Relaxed structures: Pnma Ru4Si3(001) on Pmc21 AlGaN2(010) [wurtzite (10-10)]

3 cells of Ru4Si3(001) on 4 of AlGaN2(010), with [100] along [001]; the film is strained by +4.5% and −1.6% in the plane and −1.3% along its normal. The learned potential PET-MAD placed the film on the substrate, for up to three pairs of terminations. DFT then relaxed up to 6 Å on each side of the interface, with the rest of the substrate held and the rest of the film rigid, and the same atoms of each slab alone.

The interface (32 Al, 32 Ga, 64 N, 48 Ru and 36 Si atoms), relaxed in r2SCAN+rVV10:
212
Lattice="0 5.0877 0 -12.5658 0 0 0 0 50.4" pbc="T T F"
N -9.424 1.965 6.647
N -6.283 1.965 6.647
N -3.141 1.965 6.647
N 0 1.965 6.647
Ga -9.425 0.17 6.86
Ga -6.283 0.17 6.86
Ga -3.142 0.17 6.86
Ga 0 0.17 6.86
Al -10.994 2.531 7.409
Al -7.853 2.531 7.409
Al -4.711 2.531 7.409
Al -1.57 2.531 7.409
N -10.995 4.422 7.516
N -7.853 4.422 7.516
N -4.712 4.422 7.516
N -1.57 4.422 7.516
Al -10.995 0.012 9.335
Al -7.854 0.012 9.335
Al -4.712 0.012 9.335
Al -1.571 0.012 9.335
N -10.995 1.895 9.251
N -7.854 1.895 9.251
N -4.713 1.895 9.251
N -1.571 1.895 9.251
Ga -9.425 2.53 10.178
Ga -6.283 2.53 10.178
Ga -3.142 2.53 10.178
Ga -0.001 2.53 10.178
N -9.425 4.499 10.16
N -6.283 4.499 10.16
N -3.142 4.499 10.16
N 0 4.499 10.16
Ga -9.424 0.002 12.018
Ga -6.283 0.002 12.018
Ga -3.142 0.002 12.018
Ga 0 0.002 12.018
N -9.424 1.963 12.047
N -6.283 1.963 12.047
N -3.142 1.963 12.047
N 0 1.963 12.047
Al -10.995 2.544 12.919
Al -7.854 2.544 12.919
Al -4.712 2.544 12.919
Al -1.571 2.544 12.919
N -10.995 4.433 12.957
N -7.854 4.433 12.957
N -4.712 4.433 12.957
N -1.571 4.433 12.957
Al -10.995 0 14.722
Al -7.854 0 14.722
Al -4.712 0 14.722
Al -1.571 0 14.722
N -10.995 1.889 14.684
N -7.854 1.889 14.684
N -4.712 1.889 14.684
N -1.571 1.889 14.684
Ga -9.424 2.546 15.623
Ga -6.283 2.546 15.623
Ga -3.142 2.546 15.623
Ga 0 2.546 15.623
N -9.424 4.507 15.594
N -6.283 4.507 15.594
N -3.142 4.507 15.594
N 0 4.507 15.594
Ga -9.424 0.002 17.453
Ga -6.283 0.002 17.453
Ga -3.142 0.002 17.453
Ga 0 0.002 17.453
N -9.424 1.963 17.482
N -6.283 1.963 17.482
N -3.142 1.963 17.482
N 0 1.963 17.482
Al -10.995 2.544 18.354
Al -7.854 2.544 18.354
Al -4.712 2.544 18.354
Al -1.571 2.544 18.354
N -10.995 4.433 18.392
N -7.854 4.433 18.392
N -4.712 4.433 18.392
N -1.571 4.433 18.392
N -10.995 1.889 20.119
N -7.854 1.889 20.119
N -4.712 1.889 20.119
N -1.571 1.889 20.119
Al -10.995 0 20.157
Al -7.854 0 20.157
Al -4.712 0 20.157
Al -1.571 0 20.157
N -9.424 4.507 21.029
N -6.283 4.507 21.029
N -3.142 4.507 21.029
N 0 4.507 21.029
Ga -9.424 2.546 21.058
Ga -6.283 2.546 21.058
Ga -3.142 2.546 21.058
Ga 0 2.546 21.058
Ga -9.452 0.004 22.873
Ga -6.265 0.005 22.867
Ga -3.115 0.005 22.891
N -9.456 1.959 22.9
N -6.274 1.96 22.9
N -3.133 1.962 22.912
N -0.01 1.961 22.927
Ga -0.007 5.086 22.915
Al -7.868 2.553 23.715
N -7.86 4.426 23.724
Al -11.01 2.54 23.813
Al -1.578 2.54 23.82
Al -4.706 2.552 23.774
N -4.688 4.434 23.788
N -10.999 4.434 23.86
N -1.569 4.435 23.892
N -7.889 1.848 25.438
N -4.715 1.866 25.533
Al -7.828 5.076 25.47
N -11.013 1.87 25.589
N -1.606 1.878 25.582
Al -10.963 5.071 25.648
Al -4.719 5.079 25.559
Al -1.575 5.081 25.691
N -6.293 4.463 26.24
Ga -6.363 2.575 26.394
N -9.341 4.436 26.397
Ga -9.417 2.467 26.475
N -3.187 4.487 26.542
Ga -3.165 2.507 26.56
Ga -0.022 2.462 26.616
N -12.524 4.498 26.553
Si -8.713 4.604 28.089
Ru -4.925 1.783 28.287
Si -12.494 4.921 28.316
Si -3.676 4.863 28.261
Ru -7.951 1.866 28.421
Ru -6.328 4.519 28.395
Ru -0.486 2.153 28.988
Si -2.728 2.215 29.255
Ru -10.312 0.408 29.506
Si -10.09 2.728 29.547
Ru -1.794 4.716 29.739
Si -6.302 2.542 29.931
Ru -4.271 3.711 30.321
Ru -11.981 3.725 30.538
Ru -8.236 3.797 30.493
Ru -4.019 1.137 30.956
Ru -8.097 1.176 31.033
Ru -12.327 1.13 31.148
Si -6.065 0.056 31.788
Si -10.225 0.087 31.946
Si -1.937 0.242 32.019
Ru -1.919 2.847 32.07
Ru -10.177 2.699 32.195
Ru -6.061 2.765 32.221
Si -3.934 2.013 33.183
Ru -12.359 4.469 33.241
Ru -8.175 4.498 33.218
Ru -3.999 4.536 33.217
Si -8.099 1.948 33.277
Si -12.439 2.052 33.251
Ru -10.267 1.033 34.44
Ru -6.079 1.033 34.44
Ru -1.89 1.033 34.44
Si -10.267 3.643 34.413
Si -6.079 3.643 34.413
Si -1.89 3.643 34.413
Si -12.362 0.15 35.538
Si -8.173 0.15 35.538
Si -3.985 0.15 35.538
Ru -12.361 2.759 35.512
Ru -8.172 2.759 35.512
Ru -3.984 2.759 35.512
Si -10.268 1.821 36.738
Si -6.079 1.821 36.738
Si -1.89 1.821 36.738
Ru -10.267 4.404 36.753
Ru -6.078 4.404 36.753
Ru -1.889 4.404 36.753
Ru -12.361 1.061 37.788
Ru -8.172 1.061 37.788
Ru -3.983 1.061 37.788
Si -12.361 3.73 38.102
Si -8.173 3.73 38.102
Si -3.984 3.73 38.102
Ru -10.266 2.672 38.945
Ru -6.078 2.672 38.945
Ru -1.889 2.672 38.945
Ru -10.264 0.131 39.427
Ru -6.076 0.131 39.427
Ru -1.887 0.131 39.427
Si -12.358 1.169 40.371
Si -8.169 1.169 40.371
Si -3.981 1.169 40.371
Ru -12.359 3.617 40.576
Ru -8.171 3.617 40.576
Ru -3.982 3.617 40.576
Ru -10.267 1.896 41.537
Ru -6.078 1.896 41.537
Ru -1.89 1.896 41.537
Si -10.266 4.383 41.632
Si -6.077 4.383 41.632
Si -1.889 4.383 41.632
Ru -12.359 0.293 42.779
Ru -8.17 0.293 42.779
Ru -3.982 0.293 42.779
Si -12.36 2.742 42.894
Si -8.171 2.742 42.894
Si -3.983 2.742 42.894
Si -10.263 1.062 43.826
Si -6.075 1.062 43.826
Si -1.886 1.062 43.826
Ru -10.265 3.553 43.824
Ru -6.077 3.553 43.824
Ru -1.888 3.553 43.824

The strained slab of Pnma Ru4Si3(001) alone (48 Ru and 36 Si atoms), relaxed in r2SCAN+rVV10:
84
Lattice="0 5.0877 0 -12.5658 0 0 0 0 28.8" pbc="T T F"
Ru -8.18 2.073 6.718
Si -12.31 4.64 6.748
Si -8.182 4.617 6.651
Si -4.051 4.639 6.748
Ru -12.468 2.131 6.787
Ru -3.895 2.13 6.787
Ru -10.24 0.275 7.59
Ru -6.121 0.272 7.589
Ru -1.898 4.624 7.839
Si -10.235 2.643 7.883
Si -6.127 2.64 7.885
Si -1.899 2.102 8.06
Ru -12.111 3.696 8.921
Ru -8.181 3.728 8.853
Ru -4.25 3.695 8.921
Ru -12.448 1.127 9.264
Ru -3.914 1.127 9.264
Ru -8.18 1.174 9.322
Si -10.241 0.012 10.021
Si -6.12 0.011 10.02
Si -1.898 0.165 10.224
Ru -1.898 2.832 10.369
Ru -10.241 2.676 10.481
Ru -6.121 2.677 10.481
Si -12.4 1.98 11.487
Si -3.962 1.98 11.487
Ru -12.362 4.494 11.529
Ru -8.181 4.47 11.513
Ru -4 4.494 11.529
Si -8.181 1.918 11.57
Ru -10.275 1.029 12.725
Ru -6.087 1.029 12.725
Ru -1.898 1.029 12.725
Si -10.275 3.638 12.698
Si -6.087 3.638 12.698
Si -1.898 3.638 12.698
Si -12.37 0.145 13.823
Si -8.181 0.145 13.823
Si -3.993 0.145 13.823
Ru -12.369 2.754 13.798
Ru -8.18 2.754 13.798
Ru -3.992 2.754 13.798
Si -10.275 1.816 15.024
Si -6.087 1.816 15.024
Si -1.898 1.816 15.024
Ru -10.274 4.399 15.038
Ru -6.086 4.399 15.038
Ru -1.897 4.399 15.038
Ru -12.369 1.057 16.073
Ru -8.18 1.057 16.073
Ru -3.991 1.057 16.073
Si -12.369 3.725 16.387
Si -8.181 3.725 16.387
Si -3.992 3.725 16.387
Ru -10.274 2.667 17.23
Ru -6.085 2.667 17.23
Ru -1.897 2.667 17.23
Ru -10.272 0.126 17.712
Ru -6.084 0.126 17.712
Ru -1.895 0.126 17.712
Si -12.366 1.165 18.657
Si -8.177 1.165 18.657
Si -3.988 1.165 18.657
Ru -12.367 3.613 18.861
Ru -8.178 3.613 18.861
Ru -3.99 3.613 18.861
Ru -10.275 1.891 19.822
Ru -6.086 1.891 19.822
Ru -1.898 1.891 19.822
Si -10.274 4.378 19.917
Si -6.085 4.378 19.917
Si -1.897 4.378 19.917
Ru -12.367 0.289 21.065
Ru -8.178 0.289 21.065
Ru -3.99 0.289 21.065
Si -12.368 2.737 21.18
Si -8.179 2.737 21.18
Si -3.99 2.737 21.18
Si -10.271 1.058 22.112
Si -6.083 1.058 22.112
Si -1.894 1.058 22.112
Ru -10.273 3.549 22.109
Ru -6.084 3.549 22.109
Ru -1.896 3.549 22.109

The interface (32 Al, 32 Ga, 64 N, 48 Ru and 36 Si atoms), relaxed in r2SCAN+rVV10:
212
Lattice="0 5.0877 0 -12.5658 0 0 0 0 50.4" pbc="T T F"
N -9.424 1.965 6.51
N -6.283 1.965 6.51
N -3.141 1.965 6.51
N 0 1.965 6.51
Ga -9.425 0.17 6.723
Ga -6.283 0.17 6.723
Ga -3.142 0.17 6.723
Ga 0 0.17 6.723
Al -10.994 2.531 7.272
Al -7.853 2.531 7.272
Al -4.711 2.531 7.272
Al -1.57 2.531 7.272
N -10.995 4.422 7.378
N -7.853 4.422 7.378
N -4.712 4.422 7.378
N -1.57 4.422 7.378
N -10.995 1.895 9.114
N -7.854 1.895 9.114
N -4.713 1.895 9.114
N -1.571 1.895 9.114
Al -10.995 0.012 9.198
Al -7.854 0.012 9.198
Al -4.712 0.012 9.198
Al -1.571 0.012 9.198
Ga -9.425 2.53 10.041
Ga -6.283 2.53 10.041
Ga -3.142 2.53 10.041
Ga -0.001 2.53 10.041
N -9.425 4.499 10.023
N -6.283 4.499 10.023
N -3.142 4.499 10.023
N 0 4.499 10.023
Ga -9.424 0.002 11.881
Ga -6.283 0.002 11.881
Ga -3.142 0.002 11.881
Ga 0 0.002 11.881
N -9.424 1.963 11.91
N -6.283 1.963 11.91
N -3.142 1.963 11.91
N 0 1.963 11.91
Al -10.995 2.544 12.782
Al -7.854 2.544 12.782
Al -4.712 2.544 12.782
Al -1.571 2.544 12.782
N -10.995 4.433 12.819
N -7.854 4.433 12.819
N -4.712 4.433 12.819
N -1.571 4.433 12.819
N -10.995 1.889 14.547
N -7.854 1.889 14.547
N -4.712 1.889 14.547
N -1.571 1.889 14.547
Al -10.995 0 14.584
Al -7.854 0 14.584
Al -4.712 0 14.584
Al -1.571 0 14.584
Ga -9.424 2.546 15.486
Ga -6.283 2.546 15.486
Ga -3.142 2.546 15.486
Ga 0 2.546 15.486
N -9.424 4.507 15.457
N -6.283 4.507 15.457
N -3.142 4.507 15.457
N 0 4.507 15.457
Ga -9.424 0.002 17.316
Ga -6.283 0.002 17.316
Ga -3.142 0.002 17.316
Ga 0 0.002 17.316
N -9.424 1.963 17.345
N -6.283 1.963 17.345
N -3.142 1.963 17.345
N 0 1.963 17.345
Al -10.995 2.544 18.217
Al -7.854 2.544 18.217
Al -4.712 2.544 18.217
Al -1.571 2.544 18.217
N -10.995 4.433 18.254
N -7.854 4.433 18.254
N -4.712 4.433 18.254
N -1.571 4.433 18.254
Al -10.995 0 20.02
Al -7.854 0 20.02
Al -4.712 0 20.02
Al -1.571 0 20.02
N -10.995 1.889 19.982
N -7.854 1.889 19.982
N -4.712 1.889 19.982
N -1.571 1.889 19.982
Ga -9.424 2.546 20.921
Ga -6.283 2.546 20.921
Ga -3.142 2.546 20.921
Ga 0 2.546 20.921
N -9.424 4.507 20.892
N -6.283 4.507 20.892
N -3.142 4.507 20.892
N 0 4.507 20.892
Ga 0 0.002 22.732
Ga -9.415 0.002 22.753
Ga -6.283 0 22.772
Ga -3.151 0.002 22.752
N -9.422 1.96 22.77
N -6.283 1.963 22.784
N -3.143 1.96 22.769
N 0.001 1.954 22.755
Al -11.005 2.54 23.631
Al -7.862 2.546 23.649
Al -4.703 2.546 23.646
Al -1.56 2.541 23.63
N -10.993 4.424 23.647
N -1.572 4.424 23.646
N -7.853 4.437 23.733
N -4.713 4.437 23.73
N -11.023 1.85 25.372
N -1.542 1.85 25.37
N -7.88 1.877 25.407
N -4.684 1.878 25.403
Al -11.034 5.068 25.412
Al -1.533 5.068 25.411
Al -7.878 5.083 25.526
Al -4.687 5.084 25.522
N -0.001 4.43 26.231
Ga -6.278 2.473 26.332
N -9.49 4.487 26.333
N -3.078 4.488 26.328
Ga -9.454 2.467 26.363
Ga -3.111 2.469 26.358
Ga 0 2.497 26.414
N -6.281 4.516 26.41
Si -10.046 4.556 28.061
Si -2.536 4.556 28.06
Si -6.279 4.298 28.232
Ru -0.006 4.305 28.361
Ru -10.586 2.058 28.532
Ru -1.999 2.05 28.531
Ru -6.315 1.883 28.673
Si -8.469 1.102 29.375
Si -4.138 1.101 29.367
Si -0.008 1.213 29.508
Ru -8.377 3.739 29.557
Ru -4.194 3.727 29.558
Ru -10.562 0.206 30.658
Ru -2.012 0.203 30.659
Ru -6.274 0.153 30.772
Si -10.353 2.756 30.756
Si -6.274 2.756 30.818
Si -2.212 2.754 30.755
Ru -0.001 2.18 31.623
Ru -8.361 1.891 31.751
Ru -4.198 1.886 31.756
Si -8.371 4.546 31.915
Si -4.193 4.538 31.918
Si -0.004 4.825 32.11
Ru -10.439 3.603 32.914
Ru -2.125 3.602 32.915
Ru -6.287 3.572 32.968
Ru -10.47 1.04 33.37
Ru -6.281 1.04 33.37
Ru -2.093 1.04 33.37
Si -8.376 2.097 34.214
Si -4.188 2.097 34.214
Si 0.001 2.097 34.214
Ru -12.565 4.518 34.53
Ru -8.376 4.518 34.53
Ru -4.187 4.518 34.53
Si -10.471 0.191 35.578
Si -6.282 0.191 35.578
Si -2.093 0.191 35.578
Ru -10.47 2.773 35.565
Ru -6.282 2.773 35.565
Ru -2.093 2.773 35.565
Ru -8.376 1.127 36.806
Ru -4.188 1.127 36.806
Ru 0.001 1.127 36.806
Si -8.377 3.606 36.779
Si -4.188 3.606 36.779
Si 0.001 3.606 36.779
Si -10.471 2.01 37.904
Si -6.282 2.01 37.904
Si -2.094 2.01 37.904
Ru -10.47 4.489 37.878
Ru -6.282 4.489 37.878
Ru -2.093 4.489 37.878
Si -8.377 0.34 39.104
Si -4.188 0.34 39.104
Si 0.001 0.34 39.104
Ru -12.564 2.845 39.119
Ru -8.376 2.845 39.119
Ru -4.187 2.845 39.119
Ru -10.469 1.09 40.162
Ru -6.28 1.09 40.162
Ru -2.092 1.09 40.162
Si -10.465 3.481 40.581
Si -6.277 3.481 40.581
Si -2.088 3.481 40.581
Ru -12.562 4.606 41.309
Ru -8.373 4.606 41.309
Ru -4.185 4.606 41.309
Ru -12.564 2.069 41.731
Ru -8.375 2.069 41.731
Ru -4.186 2.069 41.731
Si -10.462 0.919 42.637
Si -6.274 0.919 42.637
Si -2.085 0.919 42.637
Ru -10.466 3.607 43.023
Ru -6.277 3.607 43.023
Ru -2.089 3.607 43.023
Ru -12.556 0.446 43.867
Ru -8.367 0.446 43.867
Ru -4.179 0.446 43.867
Si -12.561 2.981 43.912
Si -8.373 2.981 43.912
Si -4.184 2.981 43.912

The strained slab of Pnma Ru4Si3(001) alone (48 Ru and 36 Si atoms), relaxed in r2SCAN+rVV10:
84
Lattice="0 5.0877 0 -12.5658 0 0 0 0 28.8" pbc="T T F"
Ru -10.475 1.901 6.683
Ru -6.286 1.901 6.683
Ru -2.097 1.902 6.683
Si -10.475 4.434 6.678
Si -6.286 4.434 6.677
Si -2.098 4.435 6.677
Si -8.38 1.077 7.624
Si -4.191 1.077 7.623
Si -0.003 1.077 7.623
Ru -8.381 3.678 7.676
Ru -4.192 3.678 7.676
Ru -0.003 3.678 7.677
Ru -10.475 0.196 8.927
Ru -6.287 0.196 8.927
Ru -2.098 0.195 8.927
Si -10.475 2.68 8.909
Si -6.287 2.68 8.909
Si -2.098 2.68 8.909
Ru -8.381 1.934 9.929
Ru -4.192 1.933 9.929
Ru -0.004 1.933 9.929
Si -8.381 4.55 10.115
Si -4.192 4.55 10.115
Si -0.004 4.55 10.115
Ru -10.475 3.549 11.1
Ru -6.286 3.549 11.1
Ru -2.098 3.549 11.1
Ru -10.475 1.004 11.569
Ru -6.286 1.004 11.569
Ru -2.098 1.004 11.569
Si -8.381 2.061 12.412
Si -4.193 2.061 12.412
Si -0.004 2.061 12.412
Ru -8.381 4.482 12.728
Ru -4.192 4.482 12.728
Ru -0.004 4.482 12.728
Si -10.476 0.154 13.777
Si -6.287 0.154 13.777
Si -2.098 0.154 13.777
Ru -10.475 2.737 13.763
Ru -6.287 2.737 13.763
Ru -2.098 2.737 13.763
Ru -8.381 1.091 15.004
Ru -4.193 1.091 15.004
Ru -0.004 1.091 15.004
Si -8.381 3.57 14.978
Si -4.193 3.57 14.978
Si -0.004 3.57 14.978
Si -10.476 1.974 16.102
Si -6.287 1.974 16.102
Si -2.099 1.974 16.102
Ru -10.475 4.453 16.077
Ru -6.287 4.453 16.077
Ru -2.098 4.453 16.077
Si -8.382 0.304 17.303
Si -4.193 0.304 17.303
Si -0.004 0.304 17.303
Ru -8.38 2.809 17.317
Ru -4.192 2.809 17.317
Ru -0.003 2.809 17.317
Ru -10.474 1.054 18.361
Ru -6.285 1.054 18.361
Ru -2.097 1.054 18.361
Si -10.47 3.445 18.779
Si -6.282 3.445 18.779
Si -2.093 3.445 18.779
Ru -8.378 4.57 19.507
Ru -4.19 4.57 19.507
Ru -0.001 4.57 19.507
Ru -8.38 2.033 19.929
Ru -4.191 2.033 19.929
Ru -0.003 2.033 19.929
Si -10.467 0.883 20.835
Si -6.278 0.883 20.835
Si -2.09 0.883 20.835
Ru -10.471 3.571 21.221
Ru -6.282 3.571 21.221
Ru -2.094 3.571 21.221
Ru -12.561 0.41 22.065
Ru -8.372 0.41 22.065
Ru -4.184 0.41 22.065
Si -8.378 2.945 22.111
Si -4.189 2.945 22.111
Si 0 2.945 22.111

The interface (32 Al, 32 Ga, 64 N, 48 Ru and 36 Si atoms), relaxed in r2SCAN+rVV10:
212
Lattice="0 5.0877 0 -12.5658 0 0 0 0 50.4" pbc="T T F"
N -9.424 1.965 6.716
N -6.283 1.965 6.716
N -3.141 1.965 6.716
N 0 1.965 6.716
Ga -9.425 0.17 6.93
Ga -6.283 0.17 6.93
Ga -3.142 0.17 6.93
Ga 0 0.17 6.93
Al -10.994 2.531 7.479
Al -7.853 2.531 7.479
Al -4.711 2.531 7.479
Al -1.57 2.531 7.479
N -10.995 4.422 7.585
N -7.853 4.422 7.585
N -4.712 4.422 7.585
N -1.57 4.422 7.585
N -10.995 1.895 9.321
N -7.854 1.895 9.321
N -4.713 1.895 9.321
N -1.571 1.895 9.321
Al -10.995 0.012 9.405
Al -7.854 0.012 9.405
Al -4.712 0.012 9.405
Al -1.571 0.012 9.405
Ga -9.425 2.53 10.248
Ga -6.283 2.53 10.248
Ga -3.142 2.53 10.248
Ga -0.001 2.53 10.248
N -9.425 4.499 10.23
N -6.283 4.499 10.23
N -3.142 4.499 10.23
N 0 4.499 10.23
Ga -9.424 0.002 12.088
Ga -6.283 0.002 12.088
Ga -3.142 0.002 12.088
Ga 0 0.002 12.088
N -9.424 1.963 12.117
N -6.283 1.963 12.117
N -3.142 1.963 12.117
N 0 1.963 12.117
Al -10.995 2.544 12.989
Al -7.854 2.544 12.989
Al -4.712 2.544 12.989
Al -1.571 2.544 12.989
N -10.995 4.433 13.026
N -7.854 4.433 13.026
N -4.712 4.433 13.026
N -1.571 4.433 13.026
Al -10.995 0 14.791
Al -7.854 0 14.791
Al -4.712 0 14.791
Al -1.571 0 14.791
N -10.995 1.889 14.754
N -7.854 1.889 14.754
N -4.712 1.889 14.754
N -1.571 1.889 14.754
Ga -9.424 2.546 15.692
Ga -6.283 2.546 15.692
Ga -3.142 2.546 15.692
Ga 0 2.546 15.692
N -9.424 4.507 15.663
N -6.283 4.507 15.663
N -3.142 4.507 15.663
N 0 4.507 15.663
Ga -9.424 0.002 17.523
Ga -6.283 0.002 17.523
Ga -3.142 0.002 17.523
Ga 0 0.002 17.523
N -9.424 1.963 17.552
N -6.283 1.963 17.552
N -3.142 1.963 17.552
N 0 1.963 17.552
Al -10.995 2.544 18.424
Al -7.854 2.544 18.424
Al -4.712 2.544 18.424
Al -1.571 2.544 18.424
N -10.995 4.433 18.461
N -7.854 4.433 18.461
N -4.712 4.433 18.461
N -1.571 4.433 18.461
Al -10.995 0 20.227
Al -7.854 0 20.227
Al -4.712 0 20.227
Al -1.571 0 20.227
N -10.995 1.889 20.189
N -7.854 1.889 20.189
N -4.712 1.889 20.189
N -1.571 1.889 20.189
Ga -9.424 2.546 21.128
Ga -6.283 2.546 21.128
Ga -3.142 2.546 21.128
Ga 0 2.546 21.128
N -9.424 4.507 21.099
N -6.283 4.507 21.099
N -3.142 4.507 21.099
N 0 4.507 21.099
Ga -9.424 0.005 22.943
Ga -6.283 0.005 22.943
N -12.554 1.962 22.991
N -9.418 1.959 22.975
N -6.29 1.959 22.975
N -3.153 1.962 22.991
Ga -12.551 5.085 22.969
Ga -3.156 5.085 22.969
Al -10.971 2.55 23.847
Al -4.737 2.549 23.847
Al -1.571 2.549 23.826
Al -7.854 2.552 23.845
N -7.853 4.435 23.844
N -10.97 4.437 23.906
N -4.738 4.437 23.906
N -1.571 4.435 23.882
N -10.948 1.868 25.617
N -7.854 1.869 25.606
N -4.759 1.868 25.617
N -1.571 1.867 25.608
Al -7.854 5.079 25.602
Al -10.922 5.073 25.709
Al -4.785 5.073 25.709
Al -1.571 5.074 25.669
Ga -12.554 2.565 26.427
Ga -3.153 2.565 26.427
N -12.542 4.463 26.419
N -3.166 4.463 26.419
N -9.335 4.457 26.527
N -6.372 4.457 26.527
Ga -9.415 2.557 26.594
Ga -6.292 2.557 26.594
Ru -7.854 4.334 28.351
Ru -12.107 4.297 28.511
Ru -3.601 4.297 28.511
Si -7.853 1.643 28.571
Si -12.024 1.645 28.658
Si -3.683 1.645 28.658
Ru -9.913 2.506 29.517
Ru -5.793 2.506 29.517
Si -9.973 5.068 29.523
Si -5.734 5.068 29.523
Si -1.571 5.069 29.589
Ru -1.57 2.452 29.686
Si -7.853 3.473 30.723
Ru -7.853 0.869 30.783
Si -12.021 3.455 30.801
Si -3.685 3.455 30.801
Ru -11.986 0.852 30.864
Ru -3.72 0.852 30.864
Si -9.925 1.768 31.919
Si -5.781 1.768 31.919
Ru -9.904 4.236 31.861
Ru -5.802 4.236 31.861
Ru -1.57 4.275 31.885
Si -1.57 1.779 31.966
Ru -12.029 2.581 33.031
Ru -7.853 2.556 33.023
Ru -3.677 2.581 33.031
Si -12.036 4.992 33.276
Si -7.854 4.98 33.266
Si -3.671 4.992 33.276
Ru -9.948 0.899 34.127
Ru -5.759 0.899 34.127
Ru -1.571 0.899 34.127
Ru -9.947 3.443 34.631
Ru -5.758 3.443 34.631
Ru -1.57 3.443 34.631
Si -12.042 2.387 35.474
Si -7.854 2.387 35.474
Si -3.665 2.387 35.474
Ru -12.042 5.053 35.79
Ru -7.853 5.053 35.79
Ru -3.664 5.053 35.79
Ru -9.948 1.711 36.825
Ru -5.759 1.711 36.825
Ru -1.57 1.711 36.825
Si -9.948 4.293 36.839
Si -5.759 4.293 36.839
Si -1.571 4.293 36.839
Si -12.042 0.878 38.04
Si -7.854 0.878 38.04
Si -3.665 0.878 38.04
Ru -12.042 3.356 38.066
Ru -7.854 3.356 38.066
Ru -3.665 3.356 38.066
Ru -9.947 5.082 39.139
Ru -5.759 5.082 39.139
Ru -1.57 5.082 39.139
Si -9.948 2.473 39.164
Si -5.76 2.473 39.164
Si -1.571 2.473 39.164
Ru -12.041 1.625 40.428
Ru -7.852 1.625 40.428
Ru -3.663 1.625 40.428
Si -12.04 4.147 40.373
Si -7.851 4.147 40.373
Si -3.663 4.147 40.373
Ru -9.945 3.347 41.394
Ru -5.756 3.347 41.394
Ru -1.568 3.347 41.394
Si -9.946 0.793 41.502
Si -5.757 0.793 41.502
Si -1.568 0.793 41.502
Ru -12.043 4.888 42.645
Ru -7.854 4.888 42.645
Ru -3.665 4.888 42.645
Ru -12.037 2.451 43.081
Ru -7.849 2.451 43.081
Ru -3.66 2.451 43.081
Ru -9.944 1.434 43.714
Ru -5.756 1.434 43.714
Ru -1.567 1.434 43.714
Si -9.949 4.048 43.735
Si -5.761 4.048 43.735
Si -1.572 4.048 43.735

The strained slab of Pnma Ru4Si3(001) alone (48 Ru and 36 Si atoms), relaxed in r2SCAN+rVV10:
84
Lattice="0 5.0877 0 -12.5658 0 0 0 0 28.8" pbc="T T F"
Si -12.042 1.695 6.812
Si -7.853 1.695 6.812
Si -3.665 1.695 6.812
Ru -12.042 4.243 6.849
Ru -7.853 4.243 6.849
Ru -3.664 4.243 6.849
Ru -9.947 2.461 7.829
Ru -5.759 2.461 7.829
Ru -1.57 2.461 7.829
Si -9.947 5.046 7.782
Si -5.759 5.046 7.782
Si -1.57 5.046 7.782
Si -12.042 3.466 9.049
Si -7.853 3.466 9.049
Si -3.665 3.466 9.049
Ru -12.042 0.883 9.099
Ru -7.853 0.883 9.099
Ru -3.665 0.883 9.099
Ru -9.947 4.253 10.135
Ru -5.759 4.253 10.135
Ru -1.57 4.253 10.135
Si -9.947 1.76 10.151
Si -5.759 1.76 10.151
Si -1.57 1.76 10.151
Ru -12.042 2.594 11.29
Ru -7.853 2.594 11.29
Ru -3.665 2.594 11.29
Si -12.042 5.016 11.494
Si -7.853 5.016 11.494
Si -3.665 5.016 11.494
Ru -9.948 0.912 12.37
Ru -5.759 0.912 12.37
Ru -1.571 0.912 12.37
Ru -9.947 3.456 12.874
Ru -5.758 3.456 12.874
Ru -1.57 3.456 12.874
Si -12.042 2.4 13.716
Si -7.854 2.4 13.716
Si -3.665 2.4 13.716
Ru -12.042 5.067 14.033
Ru -7.853 5.067 14.033
Ru -3.664 5.067 14.033
Ru -9.948 1.724 15.068
Ru -5.759 1.724 15.068
Ru -1.57 1.724 15.068
Si -9.948 4.306 15.081
Si -5.759 4.306 15.081
Si -1.571 4.306 15.081
Si -12.042 0.891 16.282
Si -7.854 0.891 16.282
Si -3.665 0.891 16.282
Ru -12.042 3.37 16.309
Ru -7.854 3.37 16.309
Ru -3.665 3.37 16.309
Ru -9.947 0.008 17.381
Ru -5.759 0.008 17.381
Ru -1.57 0.008 17.381
Si -9.948 2.486 17.407
Si -5.76 2.486 17.407
Si -1.571 2.486 17.407
Si -12.04 4.16 18.616
Si -7.851 4.16 18.616
Si -3.663 4.16 18.616
Ru -12.041 1.638 18.67
Ru -7.852 1.638 18.67
Ru -3.663 1.638 18.67
Ru -9.945 3.36 19.636
Ru -5.756 3.36 19.636
Ru -1.568 3.36 19.636
Si -9.946 0.806 19.744
Si -5.757 0.806 19.744
Si -1.568 0.806 19.744
Ru -12.043 4.902 20.888
Ru -7.854 4.902 20.888
Ru -3.665 4.902 20.888
Ru -12.037 2.464 21.323
Ru -7.849 2.464 21.323
Ru -3.66 2.464 21.323
Ru -9.944 1.448 21.957
Ru -5.756 1.448 21.957
Ru -1.567 1.448 21.957
Si -9.949 4.062 21.978
Si -5.761 4.062 21.978
Si -1.572 4.062 21.978
